Relaxed structures: In0.0625Al0.9375P/Al0.8125Ga0.1875P on In0.0625Al0.9375P(001)

Each layer is strained to the substrate's lattice, and an alloy is one quasirandom cell.

Bulk Al0.8125Ga0.1875P, strained in its (001) plane (Al0.8125Ga0.1875P), relaxed in r2SCAN+rVV10:
{"group": "C2", "cell": {"a": 10.98, "b": 10.98, "c": 10.856, "beta": 90.0}, "sites": [["Al", "2a", 0, 0.2501, 0], ["Al", "2b", 0, 0.2502, 0.5], ["Al", "2b", 0, 0.7498, 0.5], ["Al", "4c", 0.0001, 0.9999, 0.7501], ["Al", "4c", 0.2498, 0.5, 0.5], ["Al", "4c", 0.2498, 0.5, 0.0002], ["Al", "4c", 0.2499, 0.7499, 0.2498], ["Al", "4c", 0.2499, 0.7501, 0.75], ["Ga", "2a", 0, 0.7498, 0], ["Ga", "4c", 0, 0.5001, 0.2499], ["P", "4c", 0.125, 0.625, 0.375], ["P", "4c", 0.125, 0.375, 0.125], ["P", "4c", 0.125, 0.8749, 0.6249], ["P", "4c", 0.1251, 0.1251, 0.8751], ["P", "4c", 0.1251, 0.875, 0.1249], ["P", "4c", 0.1251, 0.625, 0.875], ["P", "4c", 0.1251, 0.375, 0.6251], ["P", "4c", 0.1251, 0.125, 0.375]]}

A superlattice of the two layers (41 Al, 5 Ga, 2 In and 48 P atoms), relaxed in r2SCAN:
96
Lattice="7.764 0 0 0 7.764 0 0 0 32.7441" pbc="T T T"
In -0.001 0 0.705
Al 3.883 3.882 0.712
Al 7.762 3.882 0.706
Al 3.884 7.763 0.713
P 1.939 3.884 2.078
P 5.824 3.882 2.08
P 2.038 0 2.164
P 5.727 0 2.166
Al 1.955 1.958 3.471
Al 5.809 1.958 3.473
Al 1.955 5.807 3.472
Al 5.809 5.807 3.473
P 0.001 1.942 4.817
P 3.882 1.953 4.841
P 0 5.823 4.818
P 3.882 5.813 4.841
Al 0 0.001 6.185
Al 3.882 0.001 6.189
Al 0 3.882 6.183
Al 3.882 3.882 6.188
P 1.951 3.882 7.533
P 5.813 3.882 7.533
P 1.941 0 7.554
P 5.823 0.001 7.554
Al 1.957 1.954 8.9
Al 5.807 1.954 8.9
Al 1.957 5.811 8.9
Al 5.807 5.811 8.9
P 0 2.036 10.209
P 0 5.728 10.209
P 3.882 1.94 10.293
P 3.882 5.825 10.293
In 0 0 11.671
Al 3.882 0.001 11.666
Al 0 3.882 11.66
Al 3.882 3.882 11.659
P 1.942 3.882 13.029
P 5.822 3.882 13.028
P 2.043 0.001 13.127
P 5.721 0 13.126
Al 1.958 1.963 14.428
Al 5.806 1.963 14.427
Al 1.958 5.801 14.426
Al 5.806 5.801 14.426
P 7.763 1.945 15.765
P 3.883 1.961 15.802
P 0 5.82 15.763
P 3.882 5.803 15.8
Al 0 3.884 17.129
Al 0 7.763 17.124
Al 3.882 7.763 17.135
Ga 3.883 3.884 17.168
P 1.939 0 18.487
P 5.825 0.001 18.487
P 1.931 3.882 18.501
P 5.833 3.881 18.501
Al 1.939 1.94 19.848
Al 1.939 5.824 19.846
Ga 5.824 5.823 19.849
Al 5.824 1.939 19.851
P 0 1.94 21.205
P 3.882 1.94 21.201
P 0.001 5.824 21.206
P 3.881 5.825 21.202
Al 3.884 0.001 22.56
Al 7.763 0 22.559
Ga 3.884 3.884 22.557
Al 7.763 3.882 22.557
P 5.824 0 23.914
P 1.94 3.883 23.916
P 5.825 3.882 23.917
P 1.941 7.763 23.912
Al 1.94 1.939 25.269
Al 5.824 1.939 25.269
Al 1.94 5.824 25.269
Al 5.824 5.824 25.269
P 3.883 1.93 26.618
P 7.763 1.938 26.632
P 0 5.825 26.631
P 3.882 5.833 26.617
Al 0.001 3.883 27.983
Ga 3.883 3.882 27.951
Al 0 7.762 27.996
Al 3.882 7.762 27.991
P 1.961 3.881 29.318
P 5.803 3.877 29.317
P 1.944 0 29.355
P 5.82 7.762 29.354
Al 1.963 1.958 30.691
Al 5.8 1.955 30.694
Al 1.963 5.805 30.689
Ga 5.8 5.8 30.689
P 0 2.045 31.991
P 0.001 5.721 31.993
P 3.882 1.941 32.089
P 3.88 5.821 32.088
